Relaxed structures: amorphous Hf80Ta20 oxide

A learned potential made each cell by melting and quenching, and DFT then relaxed it at 0 K.

A cell of the glass, with its volume free (Hf26O67Ta6), relaxed in r2SCAN+rVV10:
99
Lattice="10.6588 0 0 0 10.6588 0 0 0 10.6588" pbc="T T T"
Hf 7.141 0.707 0.003
O 3.49 3.414 0.138
O 8.832 6.111 0.14
O 8.49 9.972 0.085
O 8.536 2.184 0.173
O 1.159 5.844 0.234
Hf 4.652 8.043 0.442
O 6.627 7.318 0.697
O 0.671 2.311 0.773
O 2.433 9.682 0.841
Hf 1.655 4.052 0.939
Hf 8.617 4.166 0.898
Hf 1.221 7.804 0.921
Ta 4.376 1.731 1.09
O 6.603 4.384 1.123
Hf 1.031 0.433 1.538
O 5.87 0.625 1.66
O 0.022 9.236 1.784
O 3.049 7.478 1.925
O 2.745 1.57 2.144
O 10.076 4.157 2.344
O 5.284 8.735 2.282
O 5.057 2.801 2.549
O 2.684 4.524 2.502
O 9.961 0.866 2.682
O 0.731 6.825 2.695
Hf 6.816 7.413 2.781
O 7.872 5.547 2.898
O 8.813 7.858 3.009
O 7.619 2.597 3.249
Hf 6.282 4.262 3.226
Hf 3.526 9.138 3.22
Ta 9.443 9.698 3.227
O 5.28 6.053 3.282
O 1.864 10.297 3.357
Hf 2.529 6.109 3.586
O 7.648 10.304 3.614
Hf 6.217 1.026 3.727
Hf 9.77 5.994 3.724
Hf 9.636 2.586 3.91
O 4.377 0.152 3.971
O 0.99 2.432 4.175
Ta 2.514 1.313 4.305
O 3.521 7.711 4.519
O 3.852 2.556 4.726
O 0.921 5.527 4.74
O 6.587 7.862 4.743
O 10.335 9.589 4.802
O 9.154 4.26 4.911
O 6.059 4.536 5.31
O 3.46 5.218 5.481
Hf 5.176 6.54 5.482
O 9.095 6.74 5.483
O 9.302 1.397 5.587
O 6.239 1.759 5.611
O 1.97 0.46 5.848
Hf 4.642 3.34 6.296
Hf 7.881 8.102 6.414
Hf 0.105 0.073 6.521
Hf 1.534 4.828 6.482
O 6.523 9.697 6.634
Hf 8.413 4.977 6.693
O 2.535 3.184 6.898
O 6.811 6.434 6.868
Hf 7.706 1.333 6.965
O 4.278 7.418 6.992
O 9.236 9.451 7.064
O 10.382 4.569 7.316
O 7.747 3.214 7.38
O 4.585 2.104 7.88
O 1.698 6.178 7.962
O 0.867 9.574 8
O 3.898 10.003 8.064
O 9.549 0.974 8.189
O 8.946 6.424 8.21
Ta 5.655 9.516 8.34
O 1.521 1.382 8.396
O 4.182 4.553 8.355
Hf 3.616 6.56 8.59
O 6.838 0.504 8.655
O 7.7 8.513 8.69
Ta 2.983 2.587 8.777
O 5.466 7.649 9.122
Hf 9.654 9.501 9.148
O 6.814 5.132 9.166
Hf 10.637 5.769 9.161
Hf 2.305 10.073 9.317
O 1.443 3.75 9.361
Hf 10.517 2.17 9.558
Ta 7.47 6.815 9.629
O 2.845 8.052 9.803
O 9.764 4.06 9.891
O 10.63 7.878 9.882
O 3.26 1.087 10.145
Hf 5.324 4.349 10.208
O 0.369 0.108 10.251
O 5.447 9.835 10.307
O 5.677 2.312 10.406
O 4.305 6.028 10.58

A cell of the glass, with its volume free (Hf25O65Ta6), relaxed in r2SCAN+rVV10:
96
Lattice="10.6004 0 0 0 10.6004 0 0 0 10.6004" pbc="T T T"
O 5.369 1.695 0.244
Hf 1.415 4.904 0.343
O 1.629 6.876 0.265
Hf 8.736 7.197 0.387
Hf 3.464 7.947 0.471
O 4.835 9.34 0.731
O 0.35 3.087 0.834
O 7.593 0.243 0.875
O 8.291 2.623 0.985
O 5.303 4.301 1.324
O 7.569 5.517 1.26
O 2.206 9.254 1.268
O 7.213 7.991 1.398
O 2.849 4.113 1.696
Hf 9.191 4.255 1.696
Hf 4.44 2.321 1.774
O 2.563 1.57 1.917
Hf 6.26 9.727 1.967
O 3.905 6.865 2.22
Hf 8.793 1.099 2.344
O 0.502 5.122 2.328
O 9.447 7.238 2.333
O 10.442 0.101 2.697
Hf 1.753 10.475 2.659
O 5.361 0.796 2.879
Hf 1.358 3.095 2.861
Hf 4.121 4.994 3.025
O 9.93 2.949 3.182
Hf 7.302 6.834 3.198
O 7.971 10.06 3.336
O 8.701 5.225 3.574
O 5.754 8.372 3.56
O 7.768 2.187 3.723
O 4.823 3.12 3.732
Ta 0.004 6.488 3.758
O 6.051 5.495 3.908
O 1.854 6.772 4.031
O 2.437 4.172 4.137
Hf 3.897 7.874 4.109
O 2.578 9.393 4.123
O 1.534 1.627 4.277
Hf 6.067 1.66 4.643
O 10.564 8.203 4.743
O 3.946 5.923 4.877
Hf 8.709 3.677 4.978
Hf 8.971 9.559 5.042
O 8.037 7.562 5.051
O 0.003 5.19 5.165
O 6.781 3.334 5.668
O 0.097 10.473 5.667
O 7.668 0.391 5.755
Hf 2.037 5.331 5.782
O 5.214 0.36 5.924
O 9.881 2.438 5.899
Hf 5.301 4.687 5.922
Hf 1.58 8.954 5.996
Ta 0.966 1.658 6.101
O 3.727 8.222 6.116
O 2.503 0.3 6.444
O 1.734 3.409 6.713
O 1.489 7.029 6.748
O 4.349 2.857 6.777
O 8.453 4.833 6.868
O 6.111 6.192 6.877
Hf 7.994 7.096 7.095
O 8.815 9.053 7.131
O 3.693 5.429 7.186
Hf 6.811 10.328 7.431
Ta 4.092 0.883 7.46
Hf 4.631 7.622 7.819
O 6.568 8.344 7.862
O 0.941 9.122 7.938
O 0.349 1.127 7.989
O 9.802 6.474 8.104
O 4.627 9.785 8.112
O 5.933 1.347 8.323
Hf 3.197 3.801 8.32
O 2.754 1.611 8.663
Ta 9.021 4.74 8.684
O 8.172 0.38 8.843
Hf 1.071 7.241 8.818
Hf 9.983 10.05 8.779
O 10.224 3.315 8.924
O 1.697 5.266 8.882
O 3.054 7.879 9.028
O 4.952 4.142 9.233
O 7.666 6.248 9.341
O 7.492 3.781 9.476
Ta 0.915 2.031 9.644
O 9.949 8.377 9.927
Hf 7.128 1.72 10.029
O 5.095 6.7 10.029
O 2.365 3.286 10.113
Ta 6.068 5.131 10.342
O 0.161 0.521 10.427
O 9.861 5.381 10.592

A cell of the glass, with its volume free (Hf25O65Ta6), relaxed in r2SCAN+rVV10:
96
Lattice="10.7921 0 0 0 10.7921 0 0 0 10.7921" pbc="T T T"
Hf 8.973 8.027 0.024
Hf 6.285 6.113 0.091
O 10.302 3.12 0.383
O 3.993 2.766 0.553
O 7.207 4.36 0.576
O 1.536 5.068 0.834
Hf 3.376 0.625 0.856
Hf 1.346 3.029 0.961
Ta 3.714 7.83 1.042
O 7.699 1.567 1.112
Hf 6.106 2.624 1.093
O 2.976 9.53 1.252
O 7.477 7.277 1.465
O 4.849 6.218 1.674
O 10.235 8.197 1.74
Hf 0.445 6.387 1.871
O 5.034 0.91 2.056
O 9.605 5.233 2.102
O 2.295 1.585 2.252
O 5.191 8.83 2.445
O 10.253 0.258 2.463
O 2.407 7.195 2.456
O 7.916 9.792 2.586
Hf 8.487 1.015 2.786
O 6.064 3.641 2.905
O 0.622 3.361 3.025
Ta 6.914 8.141 3.023
O 3.224 4.088 3.086
Hf 9.918 9.356 3.395
Hf 4.788 5.167 3.451
Hf 4.974 10.523 3.673
O 8.63 2.823 3.795
Hf 9.912 4.442 3.92
Hf 2.24 2.637 3.983
O 0.58 6.104 4.007
O 6.741 0.991 4.081
O 6.349 6.641 4.094
O 8.57 7.968 4.177
O 3.244 9.339 4.2
Hf 2.154 7.35 4.451
O 0.746 8.925 4.51
O 3.652 1.011 4.677
Hf 6.807 2.962 4.771
O 6.225 9.366 4.839
O 9.11 0.03 4.884
O 1.038 1.016 4.852
O 3.697 6.205 5.001
O 5.238 4.15 5.214
O 8.583 5.321 5.161
Ta 2.051 10.267 5.397
Hf 7.703 7.05 5.827
O 2.725 3.262 5.879
O 10.337 3.428 5.862
Hf 7.377 10.594 6.037
Hf 10.3 1.36 6.238
O 5.969 1.612 6.255
O 2.409 8.37 6.363
Hf 3.977 1.969 6.592
O 7.525 3.589 6.571
Hf 4.561 5.386 6.722
O 8.248 8.896 6.755
O 0.403 10.175 6.824
O 2.92 0.188 6.937
O 6.16 6.42 6.932
O 8.502 1.218 7.116
O 9.277 6.624 7.132
Hf 9.258 4.555 7.184
Hf 10.175 8.487 7.584
O 4.96 3.566 7.69
O 0.348 1.795 7.935
O 6.493 0.014 8.047
O 3.085 6.049 7.988
Hf 6.991 2.3 8.071
O 0.89 7.272 8.231
Ta 2.798 8.049 8.227
O 4.63 8.594 8.19
O 3.44 1.821 8.562
Hf 1.734 0.672 8.666
O 10.511 4.759 8.787
O 8.309 3.637 8.881
O 2.077 9.538 9.094
O 9.864 9.022 9.364
Ta 5.835 9.596 9.374
Ta 4.111 3.455 9.547
Hf 1.326 5.681 9.539
O 2.253 3.864 9.649
O 5.929 2.465 9.807
O 4.926 5.136 9.797
O 8.025 6.44 9.912
O 2.647 7.257 10.342
O 7.42 9.243 10.282
O 4.763 10.754 10.27
Hf 9.148 4.577 10.525
O 1.763 1.294 10.569
O 5.209 7.942 10.604
O 10.446 6.42 10.699
